Relaxed surfaces of SiSr23O24 (Cm)

Miller indices refer to the conventional cell with roughly a = 10.3 Å, b = 14.6 Å, c = 11.0 Å, beta = 89.7°. A slab's termination, or an adsorbate's site, needn't be the most stable one. Unless it was free, the lattice is the bulk crystal's, which may come from another functional.

A (100) slab (48 O, 2 Si and 46 Sr atoms), relaxed in r2SCAN with the first 48 atoms held:
96
Lattice="10.9935 0 0 0 14.5681 0 0 0 23.3416" pbc="T T F"
Si 0.519 0 10
O 1.625 1.401 10.202
O 1.625 13.168 10.202
Sr 3.76 0 10.33
O 5.425 1.848 10.344
Sr 3.703 3.699 10.327
Sr 3.658 7.284 10.336
Sr 3.703 10.87 10.327
O 5.425 12.72 10.344
Sr 7.518 0 10.36
O 8.922 2.083 10.361
Sr 10.885 3.604 10.353
Sr 7.272 3.732 10.375
O 1.825 5.397 10.371
O 5.417 5.494 10.353
Sr 7.364 7.284 10.363
O 5.417 9.074 10.353
O 1.825 9.171 10.371
Sr 7.272 10.837 10.375
Sr 10.885 10.964 10.353
O 8.922 12.485 10.361
O 9.166 5.493 10.452
Sr 10.962 7.284 10.489
O 9.166 9.075 10.452
O 3.612 0 12.902
O 7.32 0 12.927
Sr 1.716 1.731 12.939
Sr 5.484 1.811 12.896
Sr 9.194 1.758 12.853
O 3.616 3.611 12.91
O 10.988 3.631 12.92
Sr 1.868 5.405 12.877
O 3.667 7.284 12.9
Sr 1.868 9.163 12.877
O 10.988 10.937 12.92
O 3.616 10.958 12.91
Sr 1.716 12.837 12.939
Sr 5.484 12.757 12.896
Sr 9.194 12.81 12.853
O 7.271 3.641 12.955
Sr 5.5 5.472 12.955
O 7.341 7.284 12.952
Sr 5.5 9.096 12.955
O 7.271 10.928 12.955
Sr 9.117 5.414 13.054
Sr 9.117 9.154 13.054
O 10.982 0 13.353
O 0.202 7.284 13.381
Sr 1.916 1.847 7.706
Sr 1.916 12.721 7.706
O 3.706 0 7.817
Sr 5.551 1.819 7.827
Sr 1.801 5.468 7.85
Sr 5.486 5.478 7.785
Sr 9.158 5.471 7.843
O 3.644 7.284 7.846
Sr 1.801 9.1 7.85
Sr 5.486 9.09 7.785
Sr 9.158 9.097 7.843
Sr 5.551 12.749 7.827
O 7.394 0 7.898
Sr 9.151 1.865 7.942
O 0.016 3.633 7.883
O 3.655 3.635 7.875
O 7.332 3.684 7.857
O 7.338 7.284 7.881
O 0.016 10.936 7.883
O 3.655 10.933 7.875
O 7.332 10.884 7.857
Sr 9.151 12.703 7.942
O 10.978 7.284 8.014
O 0.191 0 8.297
Si 0.585 7.284 15.143
O 1.618 5.903 15.267
O 1.618 8.665 15.267
Sr 7.303 0 15.437
O 5.346 1.769 15.379
O 9.077 1.81 15.431
O 1.775 1.911 15.428
Sr 3.646 3.548 15.435
O 8.861 5.17 15.385
O 5.329 5.377 15.411
O 5.329 9.191 15.411
O 8.861 9.398 15.385
Sr 3.646 11.02 15.435
O 1.775 12.657 15.428
O 5.346 12.799 15.379
O 9.077 12.758 15.431
Sr 3.579 0 15.455
Sr 7.191 3.556 15.496
Sr 10.802 3.702 15.509
Sr 3.798 7.284 15.485
Sr 10.802 10.866 15.509
Sr 7.191 11.012 15.496
Sr 7.709 7.284 15.609
Sr 10.903 0 15.651

A (100) slab (48 O, 2 Si and 46 Sr atoms), relaxed in r2SCAN with the first 48 atoms held:
96
Lattice="10.9935 0 0 0 14.5681 0 0 0 23.9338" pbc="T T F"
O 3.612 0 10.602
O 7.32 0 10.627
Sr 1.716 1.731 10.638
Sr 5.484 1.811 10.596
Sr 9.194 1.758 10.553
O 3.616 3.611 10.609
O 10.988 3.631 10.619
Sr 1.868 5.405 10.577
O 3.667 7.284 10.6
Sr 1.868 9.163 10.577
O 10.988 10.937 10.619
O 3.616 10.958 10.609
Sr 1.716 12.837 10.638
Sr 5.484 12.757 10.596
Sr 9.194 12.81 10.553
O 7.271 3.641 10.655
Sr 5.5 5.472 10.655
O 7.341 7.284 10.651
Sr 5.5 9.096 10.655
O 7.271 10.928 10.655
Sr 9.117 5.414 10.754
Sr 9.117 9.154 10.754
O 10.982 0 11.053
O 0.202 7.284 11.081
Si 0.461 7.284 12.853
O 1.567 5.883 13.054
O 1.567 8.685 13.054
Sr 3.601 0 13.188
Sr 7.307 0 13.216
O 5.359 1.79 13.205
O 1.768 1.887 13.224
Sr 3.645 3.585 13.179
Sr 7.215 3.552 13.227
Sr 10.828 3.68 13.206
O 8.865 5.201 13.213
O 5.367 5.436 13.197
Sr 3.703 7.284 13.183
Sr 7.46 7.284 13.213
O 5.367 9.132 13.197
O 8.865 9.367 13.213
Sr 10.828 10.888 13.206
Sr 3.645 10.983 13.179
Sr 7.215 11.016 13.227
O 1.768 12.681 13.224
O 5.359 12.778 13.205
Sr 10.905 0 13.341
O 9.109 1.791 13.305
O 9.109 12.777 13.305
Si 0.866 0 7.501
Sr 7.642 0 7.992
O 1.687 1.348 8.017
Sr 10.986 7.284 8.014
O 1.687 13.22 8.017
Sr 3.94 0 8.102
O 5.417 1.9 8.104
Sr 10.81 3.615 8.07
Sr 3.703 3.72 8.089
Sr 7.249 3.684 8.121
O 1.774 5.419 8.105
O 5.401 5.483 8.145
Sr 3.653 7.284 8.084
O 1.774 9.149 8.105
O 5.401 9.085 8.145
Sr 3.703 10.848 8.089
Sr 7.249 10.884 8.121
Sr 10.81 10.953 8.07
O 5.417 12.668 8.104
O 8.947 2.049 8.18
O 9.183 5.523 8.2
Sr 7.347 7.284 8.154
O 9.183 9.045 8.2
O 8.947 12.519 8.18
O 3.57 3.669 15.628
O 10.944 3.677 15.641
O 3.582 7.284 15.639
O 7.265 7.284 15.635
O 3.57 10.899 15.628
O 10.944 10.891 15.641
O 3.579 0 15.674
O 7.231 0 15.69
O 7.208 3.599 15.732
Sr 5.443 5.457 15.729
Sr 9.158 5.528 15.699
Sr 9.158 9.04 15.699
Sr 5.443 9.111 15.729
O 7.208 10.969 15.732
O 10.921 0 15.829
Sr 5.407 1.81 15.776
Sr 9.074 1.843 15.812
Sr 1.754 1.856 15.754
Sr 1.684 5.564 15.792
Sr 1.684 9.005 15.792
Sr 1.754 12.712 15.754
Sr 9.074 12.725 15.812
Sr 5.407 12.758 15.776
O 10.963 7.284 16.235

A (043) slab (96 O, 4 Si and 92 Sr atoms), relaxed in r2SCAN with the first 96 atoms held:
192
Lattice="10.3062 0 0 4.9077 30.9981 0 0 0 23.9581" pbc="T T F"
O 4.856 13.095 10.283
O 10.209 7.796 10.374
Sr 5.027 10.314 10.626
Sr 7.591 12.949 10.604
Sr 4.966 20.72 10.626
O 2.511 0.04 10.693
Sr 5.08 0.098 10.716
O 10.231 2.544 10.697
Sr 2.477 2.633 10.733
O 5.087 2.58 10.65
Sr 7.688 2.644 10.745
O 2.487 5.212 10.743
Sr 7.747 7.805 10.685
Sr 10.18 10.261 10.679
O 7.592 10.388 10.738
O 7.534 15.513 10.712
Sr 10.12 15.526 10.724
O 10.117 18.035 10.695
O 4.956 18.081 10.659
Sr 7.507 18.118 10.747
O 7.546 20.676 10.71
O 12.699 20.678 10.708
O 10.086 22.926 10.746
O 5.022 23.306 10.712
Sr 12.575 23.368 10.727
Sr 5.039 25.842 10.708
O 13.056 25.879 10.745
Sr 12.622 28.321 10.731
O 4.901 28.488 10.677
Sr 7.406 28.533 10.733
O 12.572 30.993 10.737
Sr 10.234 0.019 10.796
Sr 5.076 5.223 10.754
O 7.664 5.227 10.758
Sr 2.392 7.78 10.817
O 5.145 7.764 10.755
O 2.439 10.373 10.753
O 10.176 12.896 10.771
Sr 2.375 12.952 10.815
Sr 4.96 15.598 10.796
O 12.684 15.552 10.75
Sr 12.719 18.13 10.758
Sr 10.119 20.594 10.753
Sr 7.625 23.236 10.753
Sr 10.224 5.332 10.862
O 7.928 26.031 10.895
O 9.886 28.002 10.88
Si 9.697 26.228 11.092
O 9.886 26.027 12.866
O 4.933 20.728 12.958
O 5.078 0.015 13.242
Sr 5.088 2.653 13.209
O 10.117 15.512 13.233
Sr 10.057 23.246 13.209
Sr 12.622 25.881 13.187
Sr 2.535 0.064 13.341
Sr 7.63 0.051 13.33
Sr 10.241 2.527 13.336
O 2.515 2.611 13.291
O 7.668 2.609 13.293
O 10.209 4.859 13.33
O 5.145 5.239 13.295
Sr 7.747 5.169 13.337
Sr 2.392 5.301 13.31
O 2.872 7.812 13.328
Sr 5.161 7.776 13.291
Sr 2.438 10.254 13.314
O 5.023 10.422 13.26
Sr 7.528 10.466 13.316
O 2.388 12.927 13.32
O 7.541 12.971 13.276
Sr 10.111 13.03 13.299
O 4.956 15.476 13.28
Sr 7.507 15.565 13.316
Sr 12.719 15.576 13.328
O 7.518 18.144 13.326
Sr 10.106 18.155 13.337
O 12.695 18.159 13.341
O 10.175 20.695 13.338
Sr 12.778 20.737 13.268
Sr 4.904 23.192 13.262
O 7.469 23.305 13.336
O 12.622 23.32 13.321
O 12.565 28.445 13.295
Sr 4.844 28.457 13.307
O 7.408 28.484 13.334
O 15.148 30.967 13.278
Sr 4.958 12.95 13.379
Sr 4.948 18.263 13.445
Sr 7.422 20.711 13.4
O 4.901 25.828 13.354
Sr 7.406 25.883 13.398
Sr 9.991 28.53 13.38
O 8.051 7.964 13.478
O 10.009 9.935 13.463
Si 9.82 8.162 13.675
O 10.066 25.876 7.68
Sr 10.229 7.807 8.039
Sr 7.426 10.493 8.083
Sr 7.584 15.339 8.147
O 4.975 20.677 8.139
Sr 7.633 25.872 8.088
Sr 10.039 28.322 8.108
Sr 2.516 0.027 8.173
Sr 7.688 -0.003 8.226
Sr 5.096 2.616 8.158
Sr 10.242 2.597 8.217
Sr 2.461 5.195 8.227
Sr 7.715 5.179 8.213
Sr 5.111 7.627 8.188
O 7.677 7.742 8.228
Sr 2.647 10.244 8.155
O 10.385 10.399 8.225
Sr 10.299 12.864 8.186
O 10.176 15.52 8.227
Sr 12.643 15.647 8.209
O 7.495 18.051 8.238
Sr 10.061 18.099 8.18
Sr 4.984 18.25 8.155
O 10.101 20.632 8.215
Sr 7.59 20.741 8.174
Sr 12.628 20.739 8.182
Sr 4.954 23.335 8.19
Sr 4.888 28.419 8.175
O 2.52 2.577 8.256
O 7.669 2.576 8.274
O 5.097 5.088 8.284
O 10.239 5.135 8.28
O 2.527 7.741 8.269
O 5.069 9.969 8.298
O 8.027 12.94 8.283
O 12.74 18.112 8.253
O 7.535 23.304 8.312
O 12.672 23.288 8.299
Sr 10.096 23.395 8.272
O 5.036 25.853 8.251
Sr 12.551 25.858 8.251
O 7.483 28.413 8.286
O 12.585 28.407 8.302
O 10.011 30.927 8.291
O 15.169 30.974 8.257
O 2.871 13.147 8.405
O 4.827 15.068 8.386
Si 4.573 13.37 8.545
O 10.063 7.926 15.381
O 5.075 2.614 15.749
Sr 10.206 5.167 15.736
Sr 2.516 7.793 15.723
O 12.545 25.937 15.744
O 2.506 0.046 15.814
O 7.638 0.043 15.808
Sr 7.644 2.637 15.849
O 10.216 2.59 15.835
Sr 2.499 2.661 15.817
O 2.455 5.24 15.782
Sr 5.061 5.205 15.795
O 7.639 5.241 15.808
O 5.082 7.802 15.813
O 2.392 10.367 15.797
O 7.566 10.399 15.842
Sr 2.382 12.948 15.843
O 4.983 12.894 15.778
O 10.129 12.93 15.77
O 7.588 15.512 15.81
O 12.691 15.524 15.813
Sr 10.106 15.599 15.845
O 4.969 17.81 15.78
O 10.254 18.142 15.821
Sr 10.165 20.647 15.819
O 7.878 20.719 15.769
O 10.015 23.422 15.754
Sr 12.424 23.532 15.779
O 4.836 28.416 15.807
O 9.966 28.435 15.832
Sr 12.555 28.474 15.844
Sr 5.077 0.102 15.878
Sr 10.222 0.053 15.868
Sr 4.992 10.374 15.862
Sr 7.572 12.972 15.87
Sr 5.012 15.459 15.875
Sr 12.834 18.017 15.92
Sr 7.398 18.241 15.933
O 13.064 21.015 15.9
O 4.656 22.928 15.892
Sr 7.549 23.137 15.888
O 7.411 25.858 15.86
Sr 4.852 25.983 15.854
Sr 7.401 28.521 15.885
Sr 7.553 7.824 15.99
Sr 10.133 10.436 15.958
Sr 9.914 25.952 16.066
Si 4.301 21.381 16.393

A (021) slab (48 O, 2 Si and 46 Sr atoms), relaxed in r2SCAN with the first 38 atoms held:
96
Lattice="10.3062 0 0 5.0304 13.1871 0 0 0 27.165" pbc="T T F"
O 2.439 3.142 11.323
O 7.592 3.154 11.305
O 10.209 0.541 11.456
O 5.145 0.584 11.835
Sr 7.747 0.61 11.759
Sr 2.392 0.611 11.893
O 7.518 11.266 12.324
Sr 10.106 11.279 12.332
O 12.695 11.284 12.336
Sr 4.948 11.407 12.417
O 10.117 8.667 12.749
O 4.956 8.641 12.801
Sr 7.507 8.735 12.819
Sr 12.719 8.748 12.829
O 2.388 6.149 13.34
O 7.541 6.184 13.288
Sr 10.111 6.246 13.299
Sr 4.958 6.184 13.393
O 5.023 3.681 13.772
Sr 7.528 3.735 13.818
Sr 2.438 3.527 13.858
O 10.009 3.243 14.066
O 2.872 1.135 14.349
Sr 5.161 1.092 14.32
O 8.051 1.313 14.467
Si 9.82 1.546 14.621
O 10.175 11.792 14.821
Sr 7.422 11.857 14.824
O 4.933 11.427 14.929
Sr 12.778 11.732 14.875
Sr 10.119 9.24 15.243
O 7.546 9.215 15.332
O 12.699 9.213 15.334
Sr 4.966 9.141 15.392
O 4.964 6.621 15.837
O 10.109 6.659 15.792
Sr 7.565 6.726 15.88
Sr 12.66 6.712 15.872
Sr 7.6 7.16 7.774
Sr 12.634 7.563 7.819
O 10.226 7.334 7.873
O 4.846 7.103 8.088
Sr 10.311 4.962 8.376
O 8.012 5.036 8.463
O 2.871 5.3 8.524
Si 4.594 5.523 8.639
Sr 7.389 2.683 8.702
Sr 2.659 2.515 8.803
O 10.411 2.575 8.846
O 5.048 2.264 9.025
Sr 10.237 0.108 9.147
Sr 10.124 13.155 9.336
O 2.534 0.07 9.393
O 7.662 0.095 9.354
O 4.962 10.783 9.919
Sr 7.505 10.85 9.851
Sr 12.725 10.861 9.875
O 10.116 10.741 9.951
O 7.524 8.177 10.077
Sr 10.094 8.289 10.142
O 12.697 8.272 10.154
Sr 4.982 8.36 10.234
O 4.872 5.637 10.37
Sr 7.609 5.612 10.757
O 10.184 5.577 10.894
Sr 2.349 5.66 10.926
Sr 10.175 2.981 11.257
Sr 5.02 3.053 11.256
Sr 4.979 4.142 16.333
O 10.056 1.639 16.376
O 2.388 4.19 16.364
O 7.536 4.223 16.406
Sr 10.111 4.203 16.402
Sr 2.422 1.562 16.893
O 5.036 1.596 17.116
Sr 7.585 1.577 17.108
Sr 4.934 12.165 17.216
O 7.483 12.213 17.24
Sr 10.073 12.186 17.266
O 12.661 12.211 17.264
O 10.103 9.712 17.725
O 4.942 9.704 17.813
Sr 7.525 9.765 17.813
Sr 12.677 9.754 17.849
O 7.536 7.278 18.278
Sr 10.106 7.292 18.347
O 12.681 7.275 18.274
Sr 4.958 7.249 18.356
O 4.957 4.714 18.795
Sr 2.402 4.804 18.807
O 10.129 4.775 18.841
Sr 7.521 4.808 18.855
O 2.318 2.448 19.237
O 7.706 2.474 19.343
Sr 4.904 2.409 19.402
Sr 10.15 2.585 19.706
